Relaxed structures: I-42d CuAlTe2(110) on Fd-3m C(110)

1 cell of CuAlTe2(110) on 6 of C(110), with [1-1-1] along [1-1-4]; the film is strained by +3.1% and +2.4% in the plane and −1.9% along its normal. The learned potential PET-MAD placed the film on the substrate, for up to three pairs of terminations. DFT then relaxed up to 6 Å on each side of the interface, with the rest of the substrate held and the rest of the film rigid, and the same atoms of each slab alone.

The interface (9 Al, 132 C, 9 Cu, 12 H and 18 Te atoms), relaxed in r2SCAN+rVV10:
180
Lattice="2.5165 7.1176 0 -7.5494 0 0 0 0 46.08" pbc="T T F"
H -5.034 1.197 7.011
H -2.518 1.197 7.011
H -0.001 1.197 7.011
H -6.292 3.25 7.011
H -3.775 3.25 7.011
H -1.259 3.25 7.011
H -5.034 4.755 7.011
H -2.518 4.755 7.011
H -0.001 4.755 7.011
H -3.775 6.809 7.011
H -1.259 6.809 7.011
H 1.258 6.809 7.011
C -5.033 1.797 7.922
C -2.517 1.797 7.922
C 0 1.797 7.922
C -6.291 2.65 7.922
C -3.775 2.65 7.922
C -1.258 2.65 7.922
C -5.033 5.356 7.922
C -2.517 5.356 7.922
C 0 5.356 7.922
C -3.775 6.209 7.922
C -1.258 6.209 7.922
C 1.258 6.209 7.922
C -6.292 0.003 9.15
C -3.775 0.003 9.15
C -1.259 0.003 9.15
C -5.033 0.886 9.151
C -2.517 0.886 9.151
C 0 0.886 9.151
C -3.775 3.561 9.15
C -1.259 3.561 9.15
C 1.258 3.561 9.15
C -5.033 4.444 9.151
C -2.517 4.444 9.151
C 0 4.444 9.151
C -5.033 1.778 10.407
C -2.516 1.778 10.407
C 0 1.778 10.407
C -6.292 2.669 10.406
C -3.775 2.669 10.406
C -1.259 2.669 10.406
C -5.033 5.337 10.407
C -2.516 5.337 10.407
C 0 5.337 10.407
C -3.775 6.228 10.406
C -1.259 6.228 10.406
C 1.258 6.228 10.406
C -6.291 0 11.661
C -3.775 0 11.661
C -1.258 0 11.661
C -5.033 0.89 11.661
C -2.516 0.89 11.661
C 0 0.89 11.661
C -3.775 3.559 11.661
C -1.258 3.559 11.661
C 1.258 3.559 11.661
C -5.033 4.449 11.661
C -2.517 4.449 11.661
C 0 4.449 11.661
C -5.033 1.779 12.919
C -2.517 1.779 12.919
C 0 1.779 12.919
C -6.291 2.669 12.919
C -3.775 2.669 12.919
C -1.258 2.669 12.919
C -5.033 5.338 12.919
C -2.516 5.338 12.919
C 0 5.338 12.919
C -3.775 6.228 12.919
C -1.258 6.228 12.919
C 1.258 6.228 12.919
C -6.291 0 14.177
C -3.775 0 14.177
C -1.258 0 14.177
C -5.033 0.89 14.177
C -2.516 0.89 14.177
C 0 0.89 14.177
C -3.775 3.559 14.177
C -1.258 3.559 14.177
C 1.258 3.559 14.177
C -5.033 4.449 14.177
C -2.517 4.449 14.177
C 0 4.449 14.177
C -5.033 1.779 15.436
C -2.517 1.779 15.436
C 0 1.779 15.436
C -6.291 2.669 15.436
C -3.775 2.669 15.436
C -1.258 2.669 15.436
C -5.033 5.338 15.436
C -2.516 5.338 15.436
C 0 5.338 15.436
C -3.775 6.228 15.436
C -1.258 6.228 15.436
C 1.258 6.228 15.436
C -6.291 0 16.694
C -3.775 0 16.694
C -1.258 0 16.694
C -5.033 0.89 16.694
C -2.516 0.89 16.694
C 0 0.89 16.694
C -3.775 3.559 16.694
C -1.258 3.559 16.694
C 1.258 3.559 16.694
C -5.033 4.449 16.694
C -2.517 4.449 16.694
C 0 4.449 16.694
C -5.034 1.776 17.946
C -1.258 2.666 17.944
C 0.002 5.335 17.941
C -1.254 6.22 17.938
C -2.514 1.786 17.955
C 0.002 1.778 17.956
C -6.287 2.667 17.956
C -3.778 2.669 17.958
C -5.032 5.34 17.962
C -2.522 5.339 17.96
C -3.78 6.226 17.952
C 1.257 6.226 17.956
C -3.772 0.035 19.198
C -5.035 0.867 19.18
C -2.517 0.902 19.221
C -0.004 0.856 19.246
C -1.266 3.564 19.186
C 1.257 3.589 19.237
C -2.514 4.44 19.221
C -0.003 4.44 19.188
C -5.037 4.462 19.249
C -3.776 7.104 19.213
C 1.253 7.114 19.237
C -3.78 3.567 19.255
C -1.254 6.163 20.294
C -5.069 1.737 20.415
C 0.005 1.884 20.367
C -6.303 2.555 20.375
C -0.029 5.331 20.434
C -2.5 1.842 20.486
C -3.833 2.581 20.461
C -1.247 2.693 20.459
C -5.007 5.414 20.519
C -2.478 5.409 20.507
C -3.736 6.241 20.494
C 1.216 6.181 20.482
Al -1.177 4.271 21.687
Cu -5.723 0.505 21.851
Te -2.072 0.391 22.148
Te -4.904 3.96 22.22
Cu -0.888 1.45 24.138
Al -3.331 4.922 24.182
Te -6.044 0.452 24.294
Te -0.874 4.022 24.264
Te -2.152 0.458 26.208
Al -4.627 1.412 26.304
Te -4.695 4.059 26.295
Cu 0.451 4.994 26.312
Al -0.886 1.391 28.333
Te -0.922 4.066 28.293
Cu -3.381 4.952 28.342
Te -5.934 0.45 28.378
Cu -4.64 1.395 30.416
Te -4.676 4.01 30.382
Al 0.372 4.95 30.426
Te -2.181 0.507 30.467
Te -5.954 0.507 32.467
Cu -0.865 1.393 32.516
Al -3.402 4.95 32.507
Te -0.902 4.009 32.552
Te -2.139 0.449 34.545
Al -4.647 1.351 34.594
Te -4.728 4.023 34.611
Cu 0.366 4.947 34.686
Te -5.95 0.417 36.687
Al -0.86 1.433 36.662
Te -1.07 4.073 36.665
Cu -3.719 4.917 36.825
Al 0.927 5.101 37.972
Cu -4.257 1.669 38.11
Te -2.061 0.451 38.759
Te -4.613 3.999 39.038

The strained slab of I-42d CuAlTe2(110) alone (9 Al, 9 Cu and 18 Te atoms), relaxed in r2SCAN+rVV10:
36
Lattice="2.5165 7.1176 0 -7.5494 0 0 0 0 30.24" pbc="T T F"
Te -2.31 0.614 6.504
Te -4.808 4.17 6.784
Cu -4.402 1.692 7.41
Al 0.58 5.462 7.565
Cu -1.148 1.16 8.714
Te -6.14 0.54 8.851
Te -1.057 3.928 8.879
Al -3.489 4.995 8.876
Te -2.33 0.5 10.923
Al -4.833 1.465 10.95
Cu 0.237 4.982 10.864
Te -4.832 4.141 10.996
Al -1.03 1.458 13.03
Te -1.066 4.133 12.99
Cu -3.526 5.019 13.039
Te -6.079 0.517 13.075
Cu -4.784 1.462 15.113
Te -4.82 4.077 15.079
Al 0.228 5.017 15.123
Te -2.325 0.574 15.165
Te -6.099 0.574 17.164
Cu -1.009 1.46 17.213
Te -1.046 4.076 17.249
Al -3.546 5.017 17.204
Te -2.283 0.516 19.242
Al -4.791 1.419 19.291
Te -4.872 4.09 19.308
Cu 0.222 5.014 19.383
Te -6.094 0.484 21.384
Al -1.004 1.5 21.359
Te -1.214 4.14 21.362
Cu -3.863 4.984 21.522
Al 0.783 5.168 22.669
Cu -4.401 1.736 22.807
Te -2.205 0.518 23.456
Te -4.757 4.067 23.736
